Relaxed structures from a DFT study of Fe on In's site at the I1 stacking fault on (0001) in InN (P63mc)

They can include metastable forms and reference structures, such as a clean host or a free molecule. Learned potentials proposed many of the starting structures, and made any amorphous part.

A guest at one site (FeIn107N108, net moment 5 μB), relaxed in r2SCAN:
216
Lattice="10.6427 -6.1446 0 0 12.2892 0 -1.7738 1.0241 25.7689" pbc="T T T"
N 5.322 -3.072 2.155
N 8.869 -3.073 2.155
N 0 -0.001 2.154
N 3.548 -0.001 2.158
N 7.095 0 2.153
N 1.774 3.071 2.157
N 5.322 3.072 2.158
N 8.868 3.071 2.155
N 0.001 6.144 2.155
N 3.548 6.144 2.154
N 7.095 6.144 2.155
N 1.774 9.217 2.155
In 7.095 -4.097 2.849
In 8.869 -1.024 2.848
In 8.869 5.12 2.848
In 0 8.192 2.849
In 3.548 8.192 2.848
In 5.323 -1.025 2.851
In 0 2.047 2.85
In 3.548 2.047 2.851
In 7.096 2.047 2.851
In 1.774 5.12 2.85
In 5.322 5.121 2.851
In 1.773 11.264 2.851
N 7.095 -4.097 5.021
N 5.322 -1.025 5.022
N 8.868 -1.024 5.019
N 0 2.047 5.021
N 3.548 2.047 5.022
N 7.096 2.047 5.022
N 1.774 5.12 5.021
N 5.323 5.121 5.021
N 8.869 5.12 5.02
N 0 8.193 5.02
N 3.548 8.193 5.02
N 1.774 11.263 5.021
In 5.322 -3.073 5.717
In 8.868 -3.072 5.714
In 3.548 -0.001 5.715
In 7.095 -0.001 5.718
In 1.774 3.072 5.715
In 5.322 3.072 5.715
In 8.869 3.072 5.717
In -0.001 6.144 5.713
In 3.548 6.145 5.714
In 7.096 6.144 5.717
In 1.774 9.215 5.717
In 0 12.288 5.714
N 5.322 -3.073 7.889
N 8.869 -3.072 7.884
N 0.001 -0.001 7.885
N 3.547 -0.001 7.885
N 7.094 0 7.89
N 1.774 3.072 7.886
N 5.322 3.073 7.885
N 8.869 3.072 7.889
N -0.001 6.144 7.884
N 3.549 6.144 7.885
N 7.097 6.145 7.889
N 1.774 9.215 7.889
In 7.097 -4.095 8.583
In 1.774 -1.024 8.581
In 5.32 -1.024 8.584
In 8.87 -1.025 8.581
In -0.001 2.047 8.577
In 3.549 2.047 8.577
In 7.094 2.049 8.584
In 1.774 5.122 8.577
In 5.322 5.12 8.581
In 8.871 5.121 8.584
In 0 8.19 8.583
In 3.549 8.191 8.584
N -0.001 2.047 10.746
N 3.55 2.047 10.746
N 1.774 5.123 10.746
N 7.1 -4.093 10.755
N 1.774 -1.025 10.751
N 5.317 -1.023 10.756
N 8.869 -1.024 10.751
N 7.092 2.052 10.756
N 5.323 5.121 10.751
N 8.875 5.122 10.756
N -0.001 8.188 10.755
N 3.549 8.188 10.756
In 5.322 -3.072 11.45
In 7.094 0.001 11.445
In 1.774 3.072 11.434
In 8.869 3.072 11.45
In 7.097 6.145 11.445
In 1.774 9.215 11.445
In 8.875 -3.07 11.454
In 0.006 0.004 11.454
In 3.543 0.004 11.454
In 5.316 3.075 11.454
In 0.001 6.138 11.454
In 3.548 6.138 11.454
N 5.322 -3.072 13.628
N 8.884 -3.067 13.635
N 0.012 0.01 13.635
N 3.536 0.01 13.635
N 7.097 -0.001 13.621
N 1.774 3.072 13.597
N 5.307 3.077 13.635
N 8.869 3.072 13.628
N 0.003 6.129 13.635
N 3.545 6.129 13.635
N 7.094 6.144 13.622
N 1.774 9.218 13.622
In 7.102 -2.05 14.321
In 3.546 -2.042 14.321
In 5.323 1.023 14.318
In 8.874 1.02 14.321
In 7.089 4.095 14.321
In 1.774 7.17 14.318
In 5.317 7.164 14.321
In 8.868 7.168 14.318
In 0.002 10.247 14.321
In 1.774 1.054 14.352
In 0.026 4.081 14.352
In 3.522 4.082 14.352
N 7.118 -2.058 16.491
N 3.545 -2.024 16.491
N 5.326 1.022 16.484
N 8.889 1.009 16.491
N 1.774 1.176 16.54
N 0.132 4.02 16.54
N 3.416 4.02 16.54
N 7.073 4.087 16.491
N 1.774 7.173 16.484
N 5.302 7.154 16.491
N 8.865 7.166 16.484
N 0.003 10.265 16.491
In 5.322 -3.072 17.172
In 8.911 -3.077 17.173
In 0.017 0.038 17.173
In 3.531 0.038 17.173
In 7.1 -0.003 17.175
Fe 1.774 3.072 17.187
In 5.28 3.068 17.173
In 8.869 3.072 17.172
In 0.025 6.11 17.173
In 3.523 6.111 17.173
In 7.091 6.142 17.175
In 1.774 9.222 17.175
N 1.774 3.072 19.181
N 5.322 -3.072 19.34
N 8.874 -3.074 19.339
N 0.002 0.005 19.339
N 3.547 0.005 19.339
N 7.097 -0.001 19.343
N 5.317 3.071 19.339
N 8.869 3.072 19.34
N 0.004 6.141 19.339
N 3.544 6.141 19.339
N 7.094 6.143 19.343
N 1.774 9.219 19.343
In 7.1 -2.051 20.029
In 3.548 -2.043 20.028
In 1.774 1.049 19.997
In 5.323 1.023 20.031
In 8.873 1.021 20.028
In 0.022 4.084 19.997
In 3.526 4.084 19.997
In 7.091 4.094 20.028
In 1.774 7.17 20.031
In 5.317 7.166 20.029
In 8.868 7.168 20.031
In 0 10.246 20.029
N 8.868 -5.121 22.199
N 3.548 -2.047 22.199
N 7.097 -2.049 22.199
N 1.774 1.034 22.174
N 5.322 1.023 22.199
N 8.871 1.023 22.199
N 0.009 4.091 22.174
N 3.539 4.091 22.174
N 7.094 4.095 22.199
N 1.774 7.169 22.199
N 5.32 7.167 22.199
N 0 10.242 22.199
In 5.322 -3.073 22.891
In 8.875 -3.071 22.883
In 0.005 0.004 22.883
In 3.543 0.004 22.883
In 7.096 -0.001 22.891
In 1.774 3.072 22.895
In 5.315 3.074 22.883
In 8.869 3.072 22.891
In 0.002 6.138 22.883
In 3.546 6.138 22.883
In 7.095 6.144 22.891
In 1.774 9.217 22.891
N 5.322 -3.073 25.061
N 8.872 -3.072 25.055
N 0.003 0.001 25.055
N 3.545 0.001 25.055
N 7.095 0 25.062
N 1.774 3.072 25.063
N 5.319 3.073 25.055
N 8.869 3.072 25.061
N 0 6.141 25.055
N 3.548 6.141 25.055
N 7.096 6.144 25.061
N 1.774 9.216 25.061
In 3.548 -2.047 25.752
In 7.097 -2.05 25.752
In -1.772 1.024 25.75
In 1.774 1.023 25.757
In 5.32 1.024 25.75
In 0 4.096 25.756
In 3.548 4.096 25.757
In 7.094 4.095 25.752
In -1.772 7.167 25.752
In 1.774 7.166 25.75
In 5.32 7.167 25.752
In 0 10.242 25.752

A guest at one site (FeIn107N108, net moment 5 μB), relaxed in r2SCAN:
216
Lattice="10.6427 -6.1446 0 0 12.2892 0 -1.7738 1.0241 25.7689" pbc="T T T"
Fe 0 0 0.002
N 0 0 1.996
N 5.319 -3.072 2.158
N 8.87 -3.077 2.155
N 3.542 0.001 2.155
N 7.095 0 2.155
N 1.772 3.067 2.155
N 5.323 3.073 2.158
N 8.872 3.076 2.155
N 0 6.143 2.158
N 3.547 6.144 2.155
N 7.1 6.146 2.155
N 1.77 9.22 2.155
In 7.093 -4.096 2.846
In 1.752 -1.012 2.812
In 5.317 -1.022 2.844
In 8.869 -1.029 2.844
In 0 2.023 2.812
In 3.549 2.049 2.846
In 7.099 2.051 2.844
In 1.773 5.116 2.844
In 5.325 5.123 2.844
In 8.89 5.133 2.812
In 0 8.191 2.846
In 3.543 8.195 2.844
N 7.094 -4.096 5.015
N 1.764 -1.019 4.989
N 5.32 -1.023 5.014
N 8.869 -1.026 5.014
N 0 2.037 4.989
N 3.548 2.048 5.015
N 7.096 2.049 5.014
N 1.774 5.119 5.014
N 5.323 5.121 5.014
N 8.878 5.126 4.989
N 0 8.192 5.015
N 3.546 8.193 5.014
In 5.321 -3.072 5.706
In 8.874 -3.077 5.698
In 0 0 5.71
In 3.541 -0.002 5.698
In 7.095 0 5.706
In 1.769 3.068 5.698
In 5.322 3.072 5.706
In 8.87 3.078 5.698
In 0 6.144 5.706
In 3.547 6.144 5.706
In 7.101 6.142 5.698
In 1.772 9.223 5.698
N 5.321 -3.073 7.877
N 8.871 -3.074 7.87
N 0 0 7.878
N 3.545 -0.002 7.87
N 7.095 0 7.876
N 1.771 3.07 7.87
N 5.321 3.072 7.877
N 8.869 3.075 7.87
N 0 6.145 7.876
N 3.547 6.144 7.876
N 7.097 6.143 7.87
N 1.774 9.219 7.87
In 7.097 -4.098 8.565
In 1.774 -1.025 8.572
In 5.32 -1.023 8.567
In 8.869 -1.026 8.567
In 0 2.048 8.572
In 3.546 2.047 8.566
In 7.096 2.049 8.567
In 1.774 5.119 8.567
In 5.322 5.121 8.567
In 8.869 5.12 8.572
In 0 8.194 8.566
In 3.546 8.193 8.567
N 7.095 -4.097 10.737
N 1.774 -1.025 10.742
N 5.321 -1.024 10.739
N 8.869 -1.025 10.739
N 0 2.048 10.741
N 3.547 2.047 10.737
N 7.096 2.048 10.738
N 1.773 5.119 10.738
N 5.321 5.12 10.739
N 8.869 5.12 10.741
N 0 8.193 10.737
N 3.547 8.192 10.739
In 5.321 -3.073 11.434
In 8.868 -3.072 11.437
In 0 -0.001 11.438
In 3.548 0 11.438
In 7.095 0 11.436
In 1.775 3.072 11.437
In 5.321 3.072 11.435
In 8.869 3.071 11.437
In 0 6.145 11.435
In 3.547 6.144 11.436
In 7.094 6.145 11.437
In 1.774 9.216 11.438
N 5.32 -3.072 13.612
N 8.868 -3.072 13.614
N 0 -0.001 13.615
N 3.548 -0.001 13.615
N 7.095 0 13.614
N 1.774 3.072 13.614
N 5.32 3.072 13.613
N 8.869 3.071 13.614
N 0 6.145 13.613
N 3.547 6.144 13.614
N 7.094 6.144 13.614
N 1.774 9.216 13.615
In 8.868 -5.121 14.312
In 3.548 -2.049 14.317
In 7.093 -2.048 14.313
In 1.774 1.024 14.314
In 5.321 1.024 14.316
In 8.869 1.023 14.317
In 0 4.096 14.313
In 3.548 4.096 14.317
In 7.095 4.095 14.313
In 1.773 7.168 14.316
In 5.32 7.169 14.313
In -0.001 10.239 14.314
N 8.868 -5.121 16.482
N 3.547 -2.049 16.489
N 7.093 -2.048 16.483
N 1.774 1.025 16.484
N 5.321 1.024 16.487
N 8.868 1.023 16.489
N 0.001 4.096 16.483
N 3.547 4.096 16.489
N 7.095 4.094 16.483
N 1.773 7.168 16.487
N 5.32 7.169 16.483
N -0.001 10.239 16.484
In 5.322 -3.073 17.183
In 8.868 -3.071 17.174
In 0 -0.001 17.174
In 3.546 0.001 17.182
In 7.094 -0.002 17.182
In 1.772 3.071 17.183
In 5.322 3.072 17.182
In 8.868 3.073 17.183
In 0 6.143 17.182
In 3.548 6.145 17.182
In 7.093 6.143 17.174
In 1.772 9.217 17.182
N 8.868 -3.072 19.342
N 0 -0.001 19.342
N 7.094 6.144 19.342
N 5.324 -3.074 19.356
N 3.545 0.002 19.354
N 7.094 -0.004 19.354
N 1.771 3.071 19.356
N 5.324 3.073 19.354
N 8.868 3.075 19.356
N 0 6.141 19.354
N 3.55 6.147 19.354
N 1.77 9.218 19.354
In 8.868 -5.121 20.029
In 3.547 -2.049 20.042
In 5.321 1.024 20.045
In 8.868 1.024 20.042
In 3.547 4.096 20.042
In 1.773 7.168 20.045
In 7.1 -2.053 20.051
In 1.767 1.021 20.051
In -0.006 4.092 20.051
In 7.095 4.103 20.051
In 5.327 7.165 20.051
In -0.001 10.248 20.051
N 8.868 -5.121 22.187
N 7.107 -2.058 22.225
N 3.546 -2.048 22.212
N 1.758 1.018 22.225
N 5.321 1.024 22.218
N 8.868 1.023 22.212
N -0.013 4.086 22.225
N 3.548 4.097 22.212
N 7.097 4.112 22.225
N 1.773 7.169 22.218
N 5.336 7.163 22.225
N -0.003 10.256 22.225
In 5.32 -3.072 22.902
In 8.868 -3.102 22.937
In -0.026 0.015 22.937
In 3.541 0.002 22.905
In 7.096 -0.006 22.905
In 1.774 3.073 22.902
In 5.325 3.077 22.905
In 8.868 3.071 22.902
In -0.002 6.138 22.905
In 3.553 6.146 22.905
In 7.12 6.159 22.937
In 1.769 9.221 22.905
N 8.869 -3.224 25.124
N 5.317 -3.07 25.068
N 3.525 0.01 25.075
N 7.098 -0.024 25.075
N -0.132 0.076 25.124
N 1.778 3.075 25.068
N 5.341 3.087 25.075
N 8.869 3.068 25.068
N -0.003 6.12 25.075
N 3.57 6.154 25.075
N 7.226 6.221 25.124
N 1.754 9.232 25.075
In 7.112 -2.086 25.757
In 3.543 -2.046 25.759
In 1.732 1.028 25.757
In 5.321 1.024 25.756
In 8.868 1.019 25.759
In -0.017 4.058 25.757
In 3.552 4.099 25.759
In 7.119 4.13 25.757
In 1.773 7.169 25.756
In 5.362 7.173 25.757
In -0.025 10.275 25.757
